Tetragonal SrAuGaN from first principles

SrAuGaN was derived from SrCuGaN (P4/nmm; itself a constructed crystal) by replacing Cu by Au.

Method
r2SCAN: meta-GGA DFT (our DFT code), gave the structure
HSE06: hybrid DFT (our DFT code), at the r2SCAN geometry
PBEsol: plane-wave DFT (our DFT code), relaxed for itself
HISS+SOC: hybrid DFT (our DFT code), at the r2SCAN geometry

Computing times, on virtual CPUs of a shared AMD EPYC server
Method | k-points | One run
r2SCAN (our DFT code) | 11×11×4 | 74 s on 1 CPU
PBEsol (our DFT code) | 11×11×4 | 46 s on 1 CPU
v2-sregTM (VASP) | 11×11×4 | not given
SCAN (VASP) | 11×11×4 | not given
HSE06 (our DFT code) | 9×9×3 | 56 s on 6 CPUs
HISS+SOC (our DFT code) | 9×9×3 | 2.2 min on 16 CPUs
One run is the wall time to compute the 8-atom cell from scratch, at fixed geometry with those k-points, plus any analysis of its bands, orbitals and charges, which differs between methods.

In a related crystal, the density of states at E_F still moved on a denser k-mesh. HSE06 tends to make a metal's bands too wide and its moments too large, so a GGA is often nearer to measurement. HISS+SOC tends to make a metal's bands too wide and its moments too large, so a GGA is often nearer to measurement. HISS is a doubly range-separated hybrid on PBE, with exact exchange only at middle range. The density of states is a broadened average over interpolated bands, and can be 20% or more from the value at the Fermi level itself.

Structure
The crystal is tetragonal (P4/nmm). Its primitive cell in POSCAR format:
SrAuGaN
1.0
3.9735 0 0
0 3.9735 0
0 0 9.6321
N Au Ga Sr
2 2 2 2
Direct
0.5 0 0.6312
0 0.5 0.3688
0 0 0
0.5 0.5 0
0.5 0 0.8196
0 0.5 0.1804
0.5 0 0.371
0 0.5 0.629

Properties
Property | Method and value
Formation energy (eV/atom) | r2SCAN gives −0.618, PBEsol gives −0.567
Volume per atom (Å³) | r2SCAN gives 19.01, PBEsol gives 18.54
Density of states at E_F (states/eV per atom) | r2SCAN gives 0.26, HSE06 gives 0.19, PBEsol gives 0.25, HISS+SOC gives 0.18
Highest phonon at Γ (cm⁻¹) | PBEsol gives 740

It has no band gap in r2SCAN. It has none in HSE06 or HISS+SOC either.

Stability
At 0 K, PBEsol finds a vibration that is very soft or unstable.